Relaxed surfaces of Y2Te3 (Fddd)

Miller indices refer to the conventional cell with roughly a = 8.8 Å, b = 12.4 Å, c = 26.2 Å. A slab's termination, or an adsorbate's site, needn't be the most stable one. Unless it was free, the lattice is the bulk crystal's, which may come from another functional.

A (010) slab with O added as an adsorbate (1 O, 24 Te and 16 Y atoms), relaxed in r2SCAN with the first 20 atoms held:
41
Lattice="8.766 0 0 -4.383 13.0948 0 0 0 24.5702" pbc="T T F"
Te 7.542 1.183 5.976
Te -0.968 5.364 5.976
Te 3.182 9.786 6.329
Te -0.99 9.856 6.329
Te 3.381 1.199 6.397
Te 3.193 5.348 6.397
Y 0.971 3.172 6.63
Y 5.604 3.375 6.63
Y 1.029 7.64 6.553
Y 1.163 12.002 6.553
Y -1.12 9.812 9.337
Y 3.311 9.831 9.337
Y 3.294 1.091 9.506
Y 3.281 5.456 9.506
Te 1.106 7.647 9.536
Te 5.461 7.64 9.483
Te -3.269 12.002 9.483
Te 1.086 11.995 9.536
Te 1.097 3.264 9.594
Te 5.478 3.284 9.594
Te 7.685 1.087 12.373
Te -1.111 5.465 12.44
Y 5.442 7.626 12.547
Te -1.119 9.813 12.508
Te 3.271 9.82 12.491
Te 3.251 1.105 12.596
Te 3.255 5.465 12.57
Y -3.299 12.021 12.555
Y 1.094 3.276 12.686
Y 5.467 3.271 12.967
O 5.87 2.492 14.959
Y 7.41 1.108 15.337
Y -0.79 5.726 15.381
Y 3.168 9.81 15.45
Y -1.017 9.993 15.468
Te 0.802 3.239 15.724
Te 5.54 7.756 15.712
Te -3.4 11.944 15.674
Te 5.356 4.336 15.863
Te 1.178 11.943 16.157
Te 0.994 7.911 16.335

A (010) slab with O added as an adsorbate (1 O, 24 Te and 16 Y atoms), relaxed in r2SCAN with the first 20 atoms held:
41
Lattice="8.766 0 0 -4.383 13.0948 0 0 0 24.5702" pbc="T T F"
Te 7.542 1.183 5.976
Te -0.968 5.364 5.976
Te 3.182 9.786 6.329
Te -0.99 9.856 6.329
Te 3.381 1.199 6.397
Te 3.193 5.348 6.397
Y 0.971 3.172 6.63
Y 5.604 3.375 6.63
Y 1.029 7.64 6.553
Y 1.163 12.002 6.553
Y -1.12 9.812 9.337
Y 3.311 9.831 9.337
Y 3.294 1.091 9.506
Y 3.281 5.456 9.506
Te 1.106 7.647 9.536
Te 5.461 7.64 9.483
Te -3.269 12.002 9.483
Te 1.086 11.995 9.536
Te 1.097 3.264 9.594
Te 5.478 3.284 9.594
Te 3.271 9.811 12.448
Te -1.097 9.832 12.487
Te 3.25 1.098 12.593
Te 7.731 1.135 12.584
Te -1.127 5.441 12.564
Te 3.337 5.446 12.576
Y 5.484 7.668 12.601
Y -3.299 11.965 12.572
Y 5.464 3.22 12.706
Y 1.144 3.348 12.695
Y 2.8 9.765 15.423
Y 8.003 1.244 15.549
Y -0.786 9.92 15.502
Y -1.018 5.584 15.559
Te 5.525 7.698 15.638
O 1.06 10.794 15.555
Te 1.139 3.48 15.729
Te -3.508 11.786 15.725
Te 5.459 3.454 15.82
Te 5.27 0.729 16.375
Te 0.929 7.609 16.478

A (010) slab with O added as an adsorbate (1 O, 24 Te and 16 Y atoms), relaxed in r2SCAN with the first 20 atoms held:
41
Lattice="8.766 0 0 -4.383 13.0948 0 0 0 24.5702" pbc="T T F"
Te 7.542 1.183 5.976
Te -0.968 5.364 5.976
Te 3.182 9.786 6.329
Te -0.99 9.856 6.329
Te 3.381 1.199 6.397
Te 3.193 5.348 6.397
Y 0.971 3.172 6.63
Y 5.604 3.375 6.63
Y 1.029 7.64 6.553
Y 1.163 12.002 6.553
Y -1.12 9.812 9.337
Y 3.311 9.831 9.337
Y 3.294 1.091 9.506
Y 3.281 5.456 9.506
Te 1.106 7.647 9.536
Te 5.461 7.64 9.483
Te -3.269 12.002 9.483
Te 1.086 11.995 9.536
Te 1.097 3.264 9.594
Te 5.478 3.284 9.594
Te 7.715 1.093 12.445
Te -1.108 9.835 12.49
Te 3.266 9.816 12.477
Te 3.251 1.091 12.588
Te 3.34 5.42 12.614
Te -1.135 5.463 12.622
Y 5.469 7.651 12.576
Y -3.309 12.013 12.565
Y 1.11 3.297 12.721
Y 5.496 3.196 12.757
O 5.956 2.764 14.801
Y 3.139 9.815 15.435
Y -1.047 10.021 15.45
Y 7.421 1.273 15.466
Y -0.958 5.61 15.607
Te 0.949 3.295 15.713
Te 5.536 7.806 15.68
Te -3.447 11.98 15.668
Te 1.166 11.996 16.058
Te 0.927 7.866 16.243
Te 5.653 3.552 16.666

A (010) slab with O added as an adsorbate (1 O, 24 Te and 16 Y atoms), relaxed in r2SCAN with the first 20 atoms held:
41
Lattice="8.766 0 0 -4.383 13.0948 0 0 0 24.5702" pbc="T T F"
Te 7.542 1.183 5.976
Te -0.968 5.364 5.976
Te 3.182 9.786 6.329
Te -0.99 9.856 6.329
Te 3.381 1.199 6.397
Te 3.193 5.348 6.397
Y 0.971 3.172 6.63
Y 5.604 3.375 6.63
Y 1.029 7.64 6.553
Y 1.163 12.002 6.553
Y -1.12 9.812 9.337
Y 3.311 9.831 9.337
Y 3.294 1.091 9.506
Y 3.281 5.456 9.506
Te 1.106 7.647 9.536
Te 5.461 7.64 9.483
Te -3.269 12.002 9.483
Te 1.086 11.995 9.536
Te 1.097 3.264 9.594
Te 5.478 3.284 9.594
Te 7.644 1.087 12.524
Te 3.296 9.794 12.489
Te -1.084 9.853 12.464
Y -3.318 12.036 12.526
Te 3.265 1.082 12.576
Te -1.086 5.438 12.617
Te 3.303 5.461 12.598
Y 5.529 7.617 12.583
Y 1.1 3.269 12.751
Y 5.451 3.275 12.757
Y 3.318 9.749 15.441
Y -1.047 10.155 15.397
Y 7.537 1.093 15.518
Te 1.03 3.057 15.732
Y -0.982 5.319 15.686
Te 5.672 7.815 15.679
Te -3.389 12.002 15.668
Te 5.477 3.212 15.762
Te 1.31 11.839 16.328
O 0.29 6.645 16.487
Te 0.897 8.472 16.93

A (010) slab with S added as an adsorbate (1 S, 24 Te and 16 Y atoms), relaxed in r2SCAN with the first 20 atoms held:
41
Lattice="8.766 0 0 -4.383 13.0948 0 0 0 24.5702" pbc="T T F"
Te 7.542 1.183 5.976
Te -0.968 5.364 5.976
Te 3.182 9.786 6.329
Te -0.99 9.856 6.329
Te 3.381 1.199 6.397
Te 3.193 5.348 6.397
Y 0.971 3.172 6.63
Y 5.604 3.375 6.63
Y 1.029 7.64 6.553
Y 1.163 12.002 6.553
Y -1.12 9.812 9.337
Y 3.311 9.831 9.337
Y 3.294 1.091 9.506
Y 3.281 5.456 9.506
Te 1.106 7.647 9.536
Te 5.461 7.64 9.483
Te -3.269 12.002 9.483
Te 1.086 11.995 9.536
Te 1.097 3.264 9.594
Te 5.478 3.284 9.594
Y 5.504 7.632 12.542
Te -1.091 9.81 12.502
Te 3.304 9.837 12.464
Te 3.268 1.104 12.587
Te 7.679 1.066 12.58
Te -1.14 5.415 12.581
Te 3.3 5.436 12.578
Y -3.228 11.996 12.561
Y 5.463 3.245 12.76
Y 1.089 3.278 12.756
Te 1.286 7.537 15.147
Y 3.377 9.879 15.401
Y 7.602 1.055 15.563
Y -1.07 5.473 15.633
Te 5.437 7.676 15.607
Y -0.918 9.679 15.552
Te -3.209 11.944 15.668
Te 0.96 3.227 15.775
Te 5.574 3.255 15.778
Te 1.264 11.765 16.258
S -0.061 7.616 17.178

A (010) slab with S added as an adsorbate (1 S, 24 Te and 16 Y atoms), relaxed in r2SCAN with the first 20 atoms held:
41
Lattice="8.766 0 0 -4.383 13.0948 0 0 0 24.5702" pbc="T T F"
Te 7.542 1.183 5.976
Te -0.968 5.364 5.976
Te 3.182 9.786 6.329
Te -0.99 9.856 6.329
Te 3.381 1.199 6.397
Te 3.193 5.348 6.397
Y 0.971 3.172 6.63
Y 5.604 3.375 6.63
Y 1.029 7.64 6.553
Y 1.163 12.002 6.553
Y -1.12 9.812 9.337
Y 3.311 9.831 9.337
Y 3.294 1.091 9.506
Y 3.281 5.456 9.506
Te 1.106 7.647 9.536
Te 5.461 7.64 9.483
Te -3.269 12.002 9.483
Te 1.086 11.995 9.536
Te 1.097 3.264 9.594
Te 5.478 3.284 9.594
Te 7.67 1.107 12.533
Te -1.109 5.429 12.542
Te 3.29 9.78 12.525
Te -1.078 9.872 12.455
Y -3.338 12.003 12.543
Te 3.253 1.087 12.583
Te 3.31 5.468 12.595
Y 5.516 7.665 12.572
Y 1.119 3.291 12.732
Y 5.433 3.257 12.711
Y -0.996 10.181 15.401
Y 7.591 1.113 15.516
Y -1.119 5.332 15.528
Te 5.793 7.822 15.633
Y 3.256 9.695 15.593
Te 0.996 3.246 15.748
Te 5.498 3.257 15.733
Te -3.375 11.987 15.681
Te 1.296 11.913 16.169
Te 0.317 7.82 16.751
S 2.709 7.743 17.159

A (010) slab with S added as an adsorbate (1 S, 24 Te and 16 Y atoms), relaxed in r2SCAN with the first 20 atoms held:
41
Lattice="8.766 0 0 -4.383 13.0948 0 0 0 24.5702" pbc="T T F"
Te 7.542 1.183 5.976
Te -0.968 5.364 5.976
Te 3.182 9.786 6.329
Te -0.99 9.856 6.329
Te 3.381 1.199 6.397
Te 3.193 5.348 6.397
Y 0.971 3.172 6.63
Y 5.604 3.375 6.63
Y 1.029 7.64 6.553
Y 1.163 12.002 6.553
Y -1.12 9.812 9.337
Y 3.311 9.831 9.337
Y 3.294 1.091 9.506
Y 3.281 5.456 9.506
Te 1.106 7.647 9.536
Te 5.461 7.64 9.483
Te -3.269 12.002 9.483
Te 1.086 11.995 9.536
Te 1.097 3.264 9.594
Te 5.478 3.284 9.594
Te 7.715 1.125 12.524
Te -1.149 5.439 12.488
Te -1.118 9.819 12.498
Te 3.292 9.811 12.473
Te 3.253 1.105 12.58
Te 3.315 5.46 12.582
Y 5.47 7.673 12.572
Y -3.291 11.963 12.578
Y 1.13 3.337 12.693
Y 5.45 3.264 12.722
Te 1.084 12.19 15.101
Y 7.808 1.234 15.49
Y -1.105 5.47 15.466
Y -0.906 9.835 15.54
Y 3.033 9.777 15.5
Te 1.078 3.364 15.71
Te 1.032 7.535 15.651
Te 5.539 7.772 15.699
Te -3.423 11.88 15.731
Te 5.608 3.253 15.751
S 1.121 10.867 17.152

A (010) slab with S added as an adsorbate (1 S, 24 Te and 16 Y atoms), relaxed in r2SCAN with the first 20 atoms held:
41
Lattice="8.766 0 0 -4.383 13.0948 0 0 0 24.5702" pbc="T T F"
Te 7.542 1.183 5.976
Te -0.968 5.364 5.976
Te 3.182 9.786 6.329
Te -0.99 9.856 6.329
Te 3.381 1.199 6.397
Te 3.193 5.348 6.397
Y 0.971 3.172 6.63
Y 5.604 3.375 6.63
Y 1.029 7.64 6.553
Y 1.163 12.002 6.553
Y -1.12 9.812 9.337
Y 3.311 9.831 9.337
Y 3.294 1.091 9.506
Y 3.281 5.456 9.506
Te 1.106 7.647 9.536
Te 5.461 7.64 9.483
Te -3.269 12.002 9.483
Te 1.086 11.995 9.536
Te 1.097 3.264 9.594
Te 5.478 3.284 9.594
Te 7.667 1.098 12.529
Te -1.101 9.832 12.465
Te 3.308 9.796 12.481
Te 3.256 1.096 12.584
Te -1.113 5.447 12.555
Te 3.296 5.45 12.592
Y 5.478 7.647 12.576
Y -3.308 12.006 12.55
Y 5.444 3.262 12.723
Y 1.096 3.274 12.754
S 1.3 11.755 14.96
Y -0.905 10.019 15.417
Y 7.477 0.989 15.537
Y -1.068 5.451 15.532
Y 3.157 9.794 15.495
Te 5.534 3.279 15.74
Te 5.616 7.828 15.67
Te -3.336 11.945 15.659
Te 0.879 3.171 15.758
Te 0.957 7.779 16.096
Te 1.573 11.833 17.385

A (010) slab (24 Te and 16 Y atoms), relaxed in r2SCAN with the first 20 atoms held:
40
Lattice="8.766 0 0 -4.383 13.0948 0 0 0 24.5702" pbc="T T F"
Te 7.542 1.183 5.976
Te -0.968 5.364 5.976
Te 3.182 9.786 6.329
Te -0.99 9.856 6.329
Te 3.381 1.199 6.397
Te 3.193 5.348 6.397
Y 0.971 3.172 6.63
Y 5.604 3.375 6.63
Y 1.029 7.64 6.553
Y 1.163 12.002 6.553
Y -1.12 9.812 9.337
Y 3.311 9.831 9.337
Y 3.294 1.091 9.506
Y 3.281 5.456 9.506
Te 1.106 7.647 9.536
Te 5.461 7.64 9.483
Te -3.269 12.002 9.483
Te 1.086 11.995 9.536
Te 1.097 3.264 9.594
Te 5.478 3.284 9.594
Te 7.679 1.104 12.536
Te -1.107 5.454 12.538
Te -1.101 9.832 12.478
Te 3.284 9.812 12.477
Te 3.266 1.095 12.588
Te 3.303 5.457 12.587
Y 5.482 7.641 12.564
Y -3.299 12.005 12.565
Y 1.117 3.286 12.735
Y 5.454 3.268 12.734
Y 3.155 9.722 15.442
Y -0.976 9.929 15.442
Y 7.6 1.098 15.519
Y -1.032 5.462 15.52
Te 0.988 3.246 15.743
Te 5.581 3.315 15.742
Te 5.565 7.753 15.672
Te -3.387 11.899 15.673
Te 0.959 7.74 16.113
Te 1.218 11.918 16.093
